Relaxed structures: Fd-3m Ge(110) on Pm-3m Ca3SnO(110)

3 cells of Ge(110) on 2 of Ca3SnO(110), with [1-1-2] along [1-10]; the film is strained by −1.9% and −1.9% in the plane and +1.5% along its normal. The learned potential PET-MAD placed the film on the substrate, for up to three pairs of terminations. DFT then relaxed up to 6 Å on each side of the interface, with the rest of the substrate held and the rest of the film rigid, and the same atoms of each slab alone.

The strained slab of Fd-3m Ge(110) alone (Ge66H6), relaxed in r2SCAN+rVV10:
72
Lattice="0 6.8006 0 -9.6175 0 0 0 0 35.84" pbc="T T F"
Ge -9.508 0.408 7.009
Ge -3.097 2.674 7.009
Ge -6.302 4.941 7.009
Ge -7.189 0.287 7.803
Ge -0.778 2.554 7.803
Ge -3.984 4.821 7.803
Ge -3.698 1.824 9.329
Ge -6.903 4.09 9.329
Ge -0.492 6.358 9.329
Ge -6.134 1.776 9.4
Ge -9.34 4.043 9.4
Ge -2.928 6.31 9.4
Ge -9.347 0.631 11.404
Ge -6.924 0.659 11.443
Ge -2.935 2.898 11.404
Ge -0.512 2.926 11.442
Ge -6.141 5.165 11.404
Ge -3.718 5.193 11.442
Ge -6.13 1.779 13.452
Ge -3.71 1.803 13.453
Ge -9.336 4.046 13.452
Ge -6.916 4.069 13.453
Ge -2.924 6.313 13.452
Ge -0.504 6.336 13.453
Ge -9.336 0.646 15.482
Ge -6.916 0.669 15.482
Ge -2.924 2.912 15.482
Ge -0.504 2.936 15.482
Ge -6.13 5.179 15.482
Ge -3.71 5.203 15.482
Ge -6.13 1.779 17.512
Ge -3.71 1.803 17.512
Ge -9.336 4.046 17.512
Ge -6.916 4.069 17.512
Ge -2.924 6.313 17.512
Ge -0.504 6.336 17.512
Ge -9.336 0.646 19.541
Ge -6.916 0.669 19.541
Ge -2.924 2.912 19.541
Ge -0.504 2.936 19.541
Ge -6.13 5.179 19.541
Ge -3.71 5.203 19.541
Ge -6.13 1.779 21.57
Ge -3.71 1.803 21.571
Ge -9.336 4.046 21.57
Ge -6.916 4.069 21.571
Ge -2.924 6.313 21.57
Ge -0.504 6.336 21.571
Ge -9.333 0.645 23.596
Ge -6.912 0.669 23.597
Ge -2.921 2.912 23.596
Ge -0.501 2.936 23.597
Ge -6.127 5.179 23.596
Ge -3.707 5.203 23.597
Ge -6.129 1.774 25.626
Ge -3.704 1.804 25.624
Ge -9.335 4.041 25.626
Ge -6.91 4.07 25.624
Ge -2.924 6.308 25.626
Ge -0.498 6.337 25.624
Ge -9.327 0.654 27.636
Ge -6.918 0.661 27.638
Ge -2.915 2.92 27.636
Ge -0.507 2.928 27.638
Ge -6.121 5.187 27.636
Ge -3.712 5.194 27.638
H -3.463 2.145 28.848
H -6.669 4.412 28.848
H -0.257 6.679 28.848
H -6.371 1.435 28.852
H -9.577 3.701 28.852
H -3.166 5.968 28.852
